Relaxed structures: Pnnm RuSb2(110) on P63/mmc WSe2(0001)

2 cells of RuSb2(110) on 6 of WSe2(0001), with [001] along [11-20]; the film is strained by +3.1% and −4.4% in the plane and +0.5% along its normal. The learned potential PET-MAD placed the film on the substrate, for up to three pairs of terminations. DFT then relaxed up to 6 Å on each side of the interface, with the rest of the substrate held and the rest of the film rigid, and the same atoms of each slab alone.

The interface (20 Ru, 40 Sb, 48 Se and 24 W atoms), relaxed in r2SCAN+rVV10:
132
Lattice="3.2993 0 0 0 17.1438 0 0 0 60.48" pbc="T T F"
Se 1.656 0.946 6.717
Se 0.006 3.803 6.717
Se 1.656 6.66 6.717
Se 0.006 9.517 6.717
Se 1.656 12.375 6.717
Se 0.006 15.232 6.717
W 0.004 1.898 8.381
W 1.653 4.755 8.381
W 0.004 7.613 8.381
W 1.653 10.47 8.381
W 0.004 13.327 8.381
W 1.653 16.185 8.381
Se 1.653 0.945 10.041
Se 0.004 3.802 10.041
Se 1.653 6.66 10.041
Se 0.004 9.517 10.041
Se 1.653 12.374 10.041
Se 0.004 15.232 10.041
Se 0 1.905 13.357
Se 1.65 4.762 13.357
Se 0 7.619 13.357
Se 1.65 10.477 13.357
Se 0 13.334 13.357
Se 1.65 16.191 13.357
W 1.65 0.952 15.023
W 0 3.81 15.023
W 1.65 6.667 15.023
W 0 9.524 15.023
W 1.65 12.382 15.023
W 0 15.239 15.023
Se 0 1.905 16.69
Se 1.65 4.762 16.69
Se 0 7.619 16.69
Se 1.65 10.477 16.69
Se 0 13.334 16.69
Se 1.65 16.191 16.69
Se 1.65 0.952 19.899
Se 0 3.81 19.899
Se 1.65 6.667 19.899
Se 0 9.524 19.899
Se 1.65 12.382 19.899
Se 0 15.239 19.899
W 0 1.905 21.565
W 1.65 4.762 21.565
W 0 7.619 21.565
W 1.65 10.477 21.565
W 0 13.334 21.565
W 1.65 16.191 21.565
Se 1.65 0.952 23.231
Se 0 3.81 23.231
Se 1.65 6.667 23.231
Se 0 9.524 23.231
Se 1.65 12.382 23.231
Se 0 15.239 23.231
Se 1.658 2.839 26.471
Se 0.019 5.698 26.452
Se 1.676 8.563 26.454
Se 0.011 11.418 26.468
Se 1.651 14.274 26.464
Se 3.294 17.131 26.468
W 0.007 1.888 28.137
W 1.668 4.755 28.12
W 0.028 7.601 28.113
W 1.663 10.459 28.128
W 0.002 13.326 28.128
W 1.642 16.173 28.129
Se 1.661 2.856 29.793
Se 0.021 5.706 29.789
Se 1.682 8.543 29.78
Se 0.009 11.418 29.79
Se 1.649 14.273 29.801
Se 3.287 17.119 29.796
Sb 0.93 1.587 32.813
Sb 0.896 10.166 32.815
Sb 2.55 5.67 33.52
Sb 2.575 14.243 33.521
Ru 2.572 3.181 34.286
Ru 0.899 7.594 34.29
Ru 2.552 11.755 34.289
Ru 0.926 16.166 34.291
Sb 2.576 0.761 35.27
Sb 2.548 9.333 35.269
Sb 0.921 3.705 36.321
Sb 0.904 12.278 36.323
Sb 0.91 6.496 36.742
Sb 0.915 15.068 36.743
Sb 2.561 0.856 38.011
Sb 2.561 9.428 38.011
Ru 0.912 2.714 38.821
Ru 2.562 7 38.821
Ru 0.912 11.286 38.821
Ru 2.562 15.572 38.821
Sb 2.564 4.574 39.628
Sb 2.564 13.146 39.628
Sb 0.913 7.512 40.858
Sb 0.913 16.084 40.858
Sb 0.912 1.709 41.259
Sb 0.912 10.281 41.259
Sb 2.561 4.645 42.486
Sb 2.561 13.217 42.486
Ru 2.562 2.217 43.296
Ru 0.912 6.503 43.296
Ru 2.562 10.789 43.296
Ru 0.912 15.075 43.296
Sb 2.564 8.362 44.103
Sb 2.564 16.934 44.103
Sb 0.913 2.729 45.333
Sb 0.913 11.301 45.333
Sb 0.912 5.498 45.733
Sb 0.912 14.07 45.733
Sb 2.561 8.434 46.961
Sb 2.561 17.006 46.961
Ru 0.912 1.72 47.771
Ru 2.562 6.006 47.771
Ru 0.912 10.292 47.771
Ru 2.562 14.578 47.771
Sb 2.564 3.579 48.578
Sb 2.564 12.151 48.578
Sb 0.914 6.529 49.836
Sb 0.914 15.101 49.836
Sb 0.914 0.746 50.271
Sb 0.914 9.318 50.271
Sb 2.563 3.686 51.334
Sb 2.563 12.257 51.334
Ru 2.561 1.273 52.313
Ru 0.914 5.451 52.268
Ru 2.561 9.845 52.313
Ru 0.914 14.023 52.268
Sb 2.566 7.364 53.004
Sb 2.566 15.936 53.004
Sb 0.914 2.86 53.86
Sb 0.914 11.431 53.86

The strained slab of Pnnm RuSb2(110) alone (20 Ru and 40 Sb atoms), relaxed in r2SCAN+rVV10:
60
Lattice="3.2993 0 0 0 17.1438 0 0 0 34.56" pbc="T T F"
Sb 0.907 1.598 6.763
Sb 0.907 10.17 6.763
Sb 2.557 5.678 7.538
Sb 2.557 14.25 7.538
Ru 2.557 3.187 8.271
Ru 0.907 7.604 8.274
Ru 2.557 11.759 8.271
Ru 0.907 16.176 8.274
Sb 2.557 0.774 9.244
Sb 2.557 9.345 9.244
Sb 0.907 3.709 10.31
Sb 0.907 12.281 10.31
Sb 0.908 6.505 10.73
Sb 0.908 15.077 10.73
Sb 2.556 0.86 11.995
Sb 2.556 9.432 11.995
Ru 0.907 2.718 12.806
Ru 2.558 7.004 12.806
Ru 0.907 11.29 12.806
Ru 2.558 15.576 12.806
Sb 2.559 4.578 13.613
Sb 2.559 13.149 13.613
Sb 0.909 7.516 14.843
Sb 0.909 16.088 14.843
Sb 0.907 1.713 15.243
Sb 0.907 10.285 15.243
Sb 2.556 4.649 16.47
Sb 2.556 13.221 16.47
Ru 2.558 2.221 17.281
Ru 0.907 6.507 17.281
Ru 2.558 10.793 17.281
Ru 0.907 15.079 17.281
Sb 2.559 8.366 18.088
Sb 2.559 16.938 18.088
Sb 0.909 2.733 19.318
Sb 0.909 11.305 19.318
Sb 0.907 5.502 19.718
Sb 0.907 14.074 19.718
Sb 2.556 8.438 20.945
Sb 2.556 17.01 20.945
Ru 0.907 1.724 21.756
Ru 2.558 6.01 21.756
Ru 0.907 10.296 21.756
Ru 2.558 14.582 21.756
Sb 2.559 3.583 22.563
Sb 2.559 12.155 22.563
Sb 0.909 6.534 23.821
Sb 0.909 15.105 23.821
Sb 0.909 0.75 24.256
Sb 0.909 9.322 24.256
Sb 2.559 3.69 25.319
Sb 2.559 12.261 25.319
Ru 2.557 1.277 26.298
Ru 0.909 5.455 26.253
Ru 2.557 9.849 26.298
Ru 0.909 14.027 26.253
Sb 2.561 7.368 26.988
Sb 2.561 15.94 26.988
Sb 0.909 2.864 27.845
Sb 0.909 11.435 27.845
